Relaxed structures from a DFT study of O on As's site at the Ga core of the 90° Shockley partial in GaAs (F-43m)

They can include metastable forms and reference structures, such as a clean host or a free molecule. Learned potentials proposed many of the starting structures, and made any amorphous part.

The defect in the dipole's cell (As287Ga288O, charge +1), relaxed in r2SCAN:
576
Lattice="19.6274 -19.6999 0.0151 21.968 19.6999 -0.0305 0 0 16.0337" pbc="T T T"
As 20.433 -16.824 0.01
Ga 22.724 -15.995 0.01
As 15.679 -13.523 0.015
As 22.625 -13.54 0.008
Ga 18.002 -12.706 0.014
Ga 24.91 -12.692 0.006
As 10.979 -10.233 0.032
As 17.97 -10.246 0.014
As 24.883 -10.248 0.004
Ga 13.302 -9.373 0.026
Ga 20.291 -9.434 0.009
As 20.327 -6.975 0.011
As 27.205 -7.003 0.002
As 13.333 -6.879 0.025
Ga 22.645 -6.155 0.006
Ga 29.506 -6.208 0.02
Ga 8.596 -6.11 0.02
Ga 15.699 -6.133 0.016
As 36.227 -3.795 -0.011
As 8.504 -3.654 0.022
As 15.835 -3.678 0.006
As 22.764 -3.695 0.006
As 29.562 -3.749 0.014
Ga 3.815 -2.864 0.019
Ga 18.19 -2.861 0.013
Ga 25.085 -2.869 -0.004
As 18.461 -0.413 0.049
Ga 1.102 0.417 0.016
Ga 7.839 0.423 0.011
Ga 20.808 0.424 0.013
As 35.444 2.831 0.005
As 21.129 2.869 0.004
Ga 23.465 3.707 0
Ga 37.755 3.717 -0.011
Ga 16.673 3.775 -0.007
As 30.602 6.114 0.035
As 16.72 6.201 0.003
As 23.579 6.162 0.002
Ga 19.014 7 -0.002
Ga 25.91 6.979 0.005
Ga 32.938 6.971 0.006
As 12.136 9.402 -0.012
As 19.027 9.443 0.004
As 25.948 9.44 0.002
Ga 14.431 10.2 0.027
Ga 21.324 10.269 -0.004
Ga 28.273 10.267 0.014
As 21.283 12.723 -0.007
As 28.248 12.732 -0.001
Ga 16.688 13.462 -0.007
Ga 23.586 13.547 -0.009
As 23.477 16.002 -0.019
Ga 18.849 16.8 -0.019
As 3.446 -0.414 0.064
Ga 14.015 0.65 0.128
Ga 30.586 3.626 0.088
As 14.404 12.64 0.07
Ga 31.872 -3.018 0.217
Ga 11.664 0.865 0.623
As 32.427 -0.627 0.725
As 34.721 -0.616 1.742
As 12.224 -3.405 1.927
As 28.787 -0.477 1.95
Ga 24.319 0.426 1.935
As 10.974 2.861 1.889
Ga 8.71 6.986 1.948
As 16.981 -16.812 2.012
Ga 19.287 -15.983 2.015
As 19.171 -13.531 2.014
As 26.054 -13.53 1.995
Ga 14.47 -12.733 2.02
Ga 21.476 -12.714 2.009
As 21.441 -10.26 2.009
As 28.313 -10.28 1.991
As 14.465 -10.246 2.019
Ga 30.617 -9.517 2.001
Ga 9.82 -9.367 2.04
Ga 16.803 -9.428 2.021
Ga 23.744 -9.439 2.008
As 30.607 -7.089 2.009
As 16.842 -6.959 2.028
As 23.772 -6.986 2.008
As 9.827 -6.861 2.032
Ga 19.181 -6.152 2.017
Ga 26.077 -6.183 2.003
Ga 12.151 -5.96 2.01
As 5.037 -3.666 2.032
As 19.305 -3.691 2.024
As 26.168 -3.725 2
Ga 35.104 -3.036 2.009
Ga 21.643 -2.861 2.007
Ga 28.47 -2.936 2.014
Ga 14.679 -2.803 1.974
As 21.958 -0.412 1.99
Ga 39.271 0.434 1.97
As 4.247 2.873 1.998
As 17.689 2.867 2.012
As 24.634 2.873 1.99
Ga 34.154 3.58 2.01
Ga 6.513 3.727 1.973
Ga 20.007 3.694 2.012
Ga 27.008 3.675 2
Ga 13.209 3.791 1.975
As 20.12 6.149 2.006
As 27.09 6.146 2.003
As 34.1 6.083 1.999
As 13.269 6.212 1.999
Ga 15.572 6.972 2.012
Ga 22.432 6.986 2.006
Ga 29.438 6.956 2.045
As 15.579 9.409 2.027
As 22.472 9.445 2.004
As 29.467 9.448 2.02
Ga 17.869 10.235 2.01
Ga 24.788 10.274 2.005
As 17.831 12.684 2.009
As 24.765 12.735 1.999
Ga 20.115 13.522 1.998
Ga 27.083 13.575 2.008
As 20.005 15.977 1.985
Ga 22.285 16.817 1.982
As 21.958 19.274 1.982
Ga 32.891 -6.307 2.116
Ga 7.363 -2.793 2.08
As 14.992 -0.38 2.115
Ga 4.632 0.426 2.057
Ga 17.362 0.424 2.077
As 31.707 2.775 2.14
As 32.853 -3.875 2.241
As 7.021 -0.348 2.155
Ga 31.031 0.398 2.454
As 38.073 -0.428 3.912
Ga 27.641 0.405 3.904
Ga 35.689 0.418 3.88
As 9.867 6.196 3.938
As 20.442 -16.823 4.015
Ga 22.733 -15.993 4.016
As 15.675 -13.535 4.018
As 22.62 -13.544 4.012
Ga 17.999 -12.715 4.016
Ga 24.913 -12.73 4.006
As 17.972 -10.256 4.017
As 24.869 -10.284 4.008
As 10.981 -10.249 4.033
Ga 27.165 -9.492 3.998
Ga 13.3 -9.373 4.011
Ga 20.292 -9.441 4.013
As 27.162 -7.057 4.006
As 20.329 -6.983 4.014
As 13.325 -6.872 3.999
Ga 29.469 -6.34 4.012
Ga 22.644 -6.158 4.009
Ga 15.686 -6.096 4.028
Ga 8.7 -5.936 4.041
As 29.46 -3.924 4.002
As 36.236 -3.769 4.033
As 22.761 -3.702 4.006
As 15.769 -3.629 4.038
As 8.775 -3.398 4.049
Ga 3.789 -2.88 4.021
Ga 18.153 -2.853 4.023
Ga 25.076 -2.881 4
Ga 11.354 -2.465 4.047
As 3.448 -0.425 4.011
As 25.341 -0.426 3.974
Ga 1.128 0.422 3.992
Ga 20.842 0.423 4.015
As 14.209 2.788 3.97
As 28.147 2.829 4.026
As 7.619 2.925 3.989
As 21.147 2.871 4.006
As 35.414 2.862 3.998
Ga 16.528 3.64 4.007
Ga 23.484 3.705 3.997
Ga 37.753 3.705 3.979
Ga 9.875 3.763 3.965
As 16.658 6.106 4.014
As 23.597 6.168 4.002
Ga 18.963 6.944 4.008
Ga 12.147 7.008 4
Ga 25.929 6.997 4.004
Ga 32.939 6.953 4.012
As 12.131 9.434 4.008
As 19.004 9.4 4.009
As 25.978 9.471 4.004
Ga 14.44 10.189 4.039
Ga 21.303 10.244 4.007
Ga 28.311 10.325 4.015
As 21.27 12.702 4.002
As 28.328 12.819 4.006
Ga 16.688 13.48 4.02
Ga 23.572 13.531 3.999
As 23.458 15.986 3.988
Ga 18.85 16.819 3.981
As 18.474 -0.406 4.07
Ga 13.717 0.282 4.135
Ga 30.568 3.616 4.134
As 30.596 6.104 4.075
As 14.422 12.618 4.08
Ga 31.668 -3.046 4.245
Ga 8.203 0.526 4.183
O 11.906 -0.552 4.26
As 31.149 -0.64 4.772
Ga 10.499 0.395 5.231
As 28.846 -0.626 5.762
As 34.773 -0.48 5.927
Ga 39.247 0.423 5.926
As 10.993 2.802 5.884
As 16.959 -16.82 6.016
Ga 19.273 -15.994 6.017
As 19.161 -13.539 6.022
As 26.057 -13.528 6.012
Ga 14.506 -12.692 6.021
Ga 21.469 -12.723 6.018
As 21.433 -10.268 6.019
As 28.316 -10.281 5.999
As 14.482 -10.221 6.011
Ga 30.612 -9.492 6.029
Ga 9.817 -9.381 6.035
Ga 16.817 -9.419 6.018
Ga 23.735 -9.449 6.009
As 30.604 -7.062 6.039
As 16.855 -6.959 6.015
As 23.757 -6.999 6.014
As 9.828 -6.884 6.036
Ga 19.19 -6.151 6.017
Ga 26.063 -6.212 6.012
Ga 12.168 -6.037 6.014
As 26.128 -3.764 6.012
As 5.014 -3.689 6.017
As 19.315 -3.696 6.012
Ga 28.425 -3.032 5.987
Ga 21.651 -2.865 6.01
Ga 35.077 -2.945 6.019
Ga 7.324 -2.801 6.004
As 6.83 -0.38 6.026
As 21.966 -0.417 6.01
Ga 4.524 0.422 6.018
Ga 24.292 0.437 5.994
As 4.245 2.878 6.002
As 17.677 2.862 6.012
As 24.616 2.881 6.009
Ga 6.518 3.728 6.004
Ga 13.235 3.723 5.977
Ga 20.002 3.687 6.003
Ga 26.974 3.701 6.002
Ga 34.233 3.696 6.039
As 20.118 6.145 6.009
As 13.259 6.163 5.993
As 27.077 6.163 6.015
As 34.153 6.16 6.014
Ga 8.719 6.978 5.958
Ga 15.557 6.955 6.019
Ga 22.432 6.977 6.005
As 15.575 9.396 6.039
As 22.47 9.435 6.007
As 29.458 9.459 6.026
Ga 17.869 10.219 6.013
Ga 24.786 10.262 6.006
As 17.839 12.665 6.011
As 24.757 12.722 6.001
Ga 20.117 13.529 6.003
Ga 27.073 13.557 6.001
As 20.006 15.988 5.99
Ga 22.289 16.826 5.989
As 21.974 19.286 5.958
Ga 32.899 -6.295 6.093
As 12.254 -3.535 6.071
Ga 14.659 -2.795 6.099
Ga 17.279 0.426 6.057
Ga 29.42 6.979 6.051
As 32.866 -3.86 6.174
As 14.865 -0.346 6.199
As 31.907 2.827 6.153
Ga 32.546 0.444 6.461
As 10.229 -0.409 7.63
As 25.498 -0.424 7.935
Ga 27.892 0.417 7.897
Ga 35.926 0.394 7.882
Ga 9.893 3.712 7.899
As 9.856 6.158 7.943
As 20.436 -16.824 8.021
Ga 22.728 -15.996 8.018
As 15.677 -13.523 8.029
As 22.626 -13.54 8.019
Ga 18.001 -12.706 8.028
Ga 24.912 -12.691 8.003
As 10.979 -10.243 8.043
As 17.969 -10.246 8.027
As 24.883 -10.246 8.012
Ga 27.188 -9.452 8.002
Ga 13.311 -9.405 8.02
Ga 20.29 -9.434 8.024
As 20.326 -6.975 8.026
As 27.204 -7.002 8.017
As 13.352 -6.927 7.999
Ga 22.644 -6.155 8.02
Ga 29.506 -6.207 8.036
Ga 8.594 -6.115 8.045
Ga 15.707 -6.146 8.027
As 36.227 -3.795 8.006
As 8.503 -3.662 8.037
As 15.85 -3.692 8.038
As 22.764 -3.694 8.018
As 29.561 -3.748 8.031
Ga 3.818 -2.862 8.028
Ga 18.201 -2.867 8.025
Ga 25.084 -2.868 8.011
Ga 10.813 -2.781 7.973
As 18.504 -0.421 8.003
As 38.222 -0.434 7.963
Ga 1.123 0.418 8.018
Ga 7.938 0.4 8.037
Ga 20.834 0.423 7.993
As 35.443 2.831 8.021
As 7.636 2.87 7.995
As 21.134 2.869 8.01
As 28.183 2.857 7.984
As 14.363 2.997 8.008
Ga 23.468 3.707 8.009
Ga 37.755 3.717 8.004
Ga 16.641 3.754 8.022
As 30.6 6.11 8.049
As 16.714 6.186 8.024
As 23.58 6.162 8.015
Ga 12.138 6.974 7.994
Ga 19.007 6.993 8.017
Ga 25.91 6.978 8.02
Ga 32.937 6.966 8.019
As 12.134 9.403 8.004
As 19.026 9.439 8.02
As 25.946 9.439 8.017
Ga 14.43 10.2 8.043
Ga 21.323 10.267 8.012
Ga 28.271 10.264 8.031
As 21.284 12.722 8.008
As 28.246 12.728 8.015
Ga 16.688 13.463 8.008
Ga 23.587 13.548 8.006
As 23.479 16.004 7.994
Ga 18.848 16.8 7.997
As 3.476 -0.409 8.054
Ga 30.584 3.623 8.103
As 14.404 12.64 8.086
Ga 31.871 -3.018 8.234
Ga 13.891 0.617 8.298
As 32.425 -0.626 8.743
Ga 11.657 0.596 9.317
As 34.72 -0.614 9.759
As 12.247 -3.58 9.903
Ga 24.322 0.425 9.946
As 10.977 2.912 9.91
Ga 8.714 6.984 9.944
As 16.981 -16.808 10.028
Ga 19.288 -15.982 10.027
As 19.17 -13.529 10.028
As 26.048 -13.507 9.996
Ga 14.469 -12.736 10.037
Ga 21.477 -12.713 10.022
As 14.464 -10.252 10.033
As 21.44 -10.258 10.025
As 28.314 -10.28 9.998
Ga 30.616 -9.513 10.016
Ga 16.803 -9.435 10.037
Ga 23.744 -9.438 10.02
As 30.606 -7.086 10.025
As 16.844 -6.968 10.044
As 23.77 -6.985 10.024
As 9.828 -6.896 10.042
Ga 19.181 -6.154 10.033
Ga 26.076 -6.183 10.019
Ga 12.177 -6.058 9.979
As 5.024 -3.669 10.045
As 19.314 -3.693 10.039
As 26.165 -3.724 10.017
Ga 35.104 -3.034 10.026
Ga 21.649 -2.86 10.022
Ga 28.468 -2.936 10.031
Ga 14.688 -2.812 10.009
As 28.779 -0.476 9.968
As 21.966 -0.411 9.992
Ga 17.505 0.415 10.05
Ga 39.275 0.437 9.98
As 4.24 2.872 10.008
As 17.721 2.87 10.021
As 24.634 2.872 10.003
Ga 34.153 3.579 10.027
Ga 20.024 3.701 10.021
Ga 27.007 3.671 10.015
Ga 6.49 3.759 9.964
Ga 13.213 3.819 9.98
As 27.087 6.14 10.018
As 34.099 6.081 10.015
As 13.274 6.235 10.016
As 20.131 6.155 10.021
Ga 15.577 6.986 10.026
Ga 22.438 6.989 10.021
As 15.584 9.42 10.043
As 22.473 9.447 10.019
As 29.461 9.434 10.035
Ga 17.873 10.242 10.025
Ga 24.787 10.273 10.02
As 17.833 12.689 10.024
As 24.761 12.734 10.014
Ga 20.118 13.526 10.014
Ga 27.078 13.57 10.021
As 20.007 15.98 10
Ga 22.287 16.82 9.995
As 21.965 19.278 9.983
Ga 9.815 -9.388 10.053
Ga 32.891 -6.305 10.132
Ga 7.344 -2.798 10.078
As 15.22 -0.404 10.073
Ga 4.644 0.424 10.056
Ga 29.434 6.946 10.06
As 7.026 -0.344 10.167
As 31.704 2.774 10.156
As 32.853 -3.873 10.258
Ga 31.026 0.398 10.471
As 11.771 -0.379 11.632
As 38.079 -0.425 11.926
Ga 27.632 0.404 11.924
Ga 35.693 0.42 11.896
Ga 9.856 3.798 11.929
As 20.437 -16.821 12.03
Ga 22.728 -15.992 12.028
As 15.672 -13.528 12.04
As 22.619 -13.543 12.027
Ga 18 -12.715 12.034
Ga 24.909 -12.721 12.017
As 17.971 -10.256 12.038
As 24.868 -10.278 12.023
Ga 27.167 -9.495 12.01
Ga 13.303 -9.385 12.034
Ga 20.291 -9.439 12.032
As 27.162 -7.058 12.022
As 20.326 -6.981 12.035
As 13.325 -6.897 12.018
Ga 29.469 -6.34 12.029
Ga 22.642 -6.158 12.028
Ga 15.684 -6.116 12.045
As 29.459 -3.923 12.019
As 36.238 -3.766 12.049
As 22.76 -3.7 12.027
Ga 3.782 -2.876 12.035
Ga 18.171 -2.853 12.04
Ga 25.075 -2.88 12.019
Ga 11.184 -2.757 11.951
As 3.436 -0.422 12.009
As 25.329 -0.424 11.997
Ga 1.12 0.423 11.999
Ga 14.059 0.41 12.041
Ga 20.886 0.422 12.036
As 28.142 2.828 12.044
As 14.292 2.875 11.967
As 21.16 2.873 12.019
As 35.415 2.864 12.014
As 7.567 3.011 11.996
Ga 16.589 3.689 12.015
Ga 23.49 3.705 12.014
Ga 37.753 3.71 11.997
As 16.686 6.141 12.027
As 9.853 6.226 11.954
As 23.598 6.166 12.019
Ga 32.938 6.949 12.03
Ga 12.14 7.019 12.014
Ga 18.986 6.965 12.023
Ga 25.927 6.99 12.021
As 12.132 9.443 12.025
As 19.013 9.416 12.025
As 25.97 9.46 12.02
Ga 21.311 10.253 12.023
Ga 28.3 10.303 12.03
As 21.272 12.708 12.018
As 28.306 12.788 12.02
Ga 16.69 13.483 12.036
Ga 23.573 13.534 12.015
As 23.454 15.988 12.004
Ga 18.853 16.821 11.997
As 10.98 -10.258 12.05
Ga 8.671 -6.001 12.05
As 15.788 -3.65 12.051
As 8.697 -3.491 12.052
As 18.546 -0.411 12.081
As 30.593 6.1 12.093
Ga 14.441 10.195 12.054
As 14.424 12.623 12.096
Ga 8.02 0.62 12.244
Ga 30.565 3.613 12.152
Ga 31.667 -3.045 12.262
As 31.147 -0.639 12.79
Ga 10.263 0.598 13.235
As 28.843 -0.626 13.781
As 34.775 -0.478 13.943
Ga 39.248 0.424 13.943
As 10.947 2.901 13.914
As 16.959 -16.819 14.034
Ga 19.274 -15.994 14.037
As 19.162 -13.539 14.041
As 26.043 -13.501 14.037
Ga 14.504 -12.683 14.048
Ga 21.471 -12.723 14.036
As 21.433 -10.268 14.037
As 28.314 -10.272 14.019
As 14.476 -10.208 14.047
Ga 23.737 -9.452 14.03
Ga 30.613 -9.49 14.047
Ga 16.815 -9.418 14.041
As 16.851 -6.958 14.041
As 23.758 -7.001 14.034
Ga 26.064 -6.215 14.029
Ga 19.187 -6.149 14.04
Ga 12.173 -6.048 14.041
As 26.127 -3.766 14.031
As 4.998 -3.698 14.033
As 19.316 -3.692 14.038
As 12.238 -3.56 14.042
Ga 28.425 -3.032 14.006
Ga 21.652 -2.863 14.033
Ga 35.079 -2.943 14.036
Ga 7.301 -2.81 14.029
Ga 4.447 0.417 14.048
Ga 24.286 0.436 14.027
As 4.225 2.879 14.023
As 17.708 2.87 14.023
As 24.613 2.881 14.031
Ga 13.235 3.723 13.971
Ga 20.023 3.693 14.02
Ga 26.972 3.699 14.023
Ga 6.483 3.765 14.023
As 13.26 6.167 14.003
As 20.128 6.15 14.026
As 27.075 6.161 14.034
As 34.153 6.162 14.034
Ga 8.711 6.989 13.976
Ga 15.559 6.962 14.03
Ga 22.439 6.979 14.022
As 22.471 9.437 14.025
As 29.456 9.454 14.043
Ga 17.871 10.223 14.029
Ga 24.786 10.26 14.024
As 17.84 12.668 14.028
As 24.752 12.718 14.019
Ga 20.118 13.531 14.021
Ga 27.067 13.548 14.017
As 20.007 15.989 14.007
Ga 22.289 16.828 14.008
As 21.975 19.288 13.974
Ga 9.816 -9.388 14.052
As 30.605 -7.06 14.057
As 9.828 -6.896 14.052
Ga 32.9 -6.294 14.111
Ga 14.654 -2.8 14.075
As 6.724 -0.399 14.059
As 14.999 -0.354 14.147
As 21.958 -0.413 14.057
Ga 17.371 0.425 14.07
Ga 34.234 3.697 14.058
Ga 29.419 6.976 14.069
As 15.577 9.402 14.055
As 32.867 -3.859 14.191
As 31.907 2.828 14.171
Ga 32.548 0.444 14.477
As 10.076 -0.449 15.512
Ga 10.818 -2.778 15.939
Ga 27.894 0.419 15.917
Ga 35.928 0.393 15.899
Ga 9.869 3.76 15.934
Ga 27.188 -9.452 16.025
As 25.499 -0.425 15.96
As 38.225 -0.434 15.981
As 7.621 2.889 15.999
As 28.183 2.859 16.003
As 14.39 3.042 16.013
As 9.849 6.19 15.977
Ga 12.145 6.971 16.009
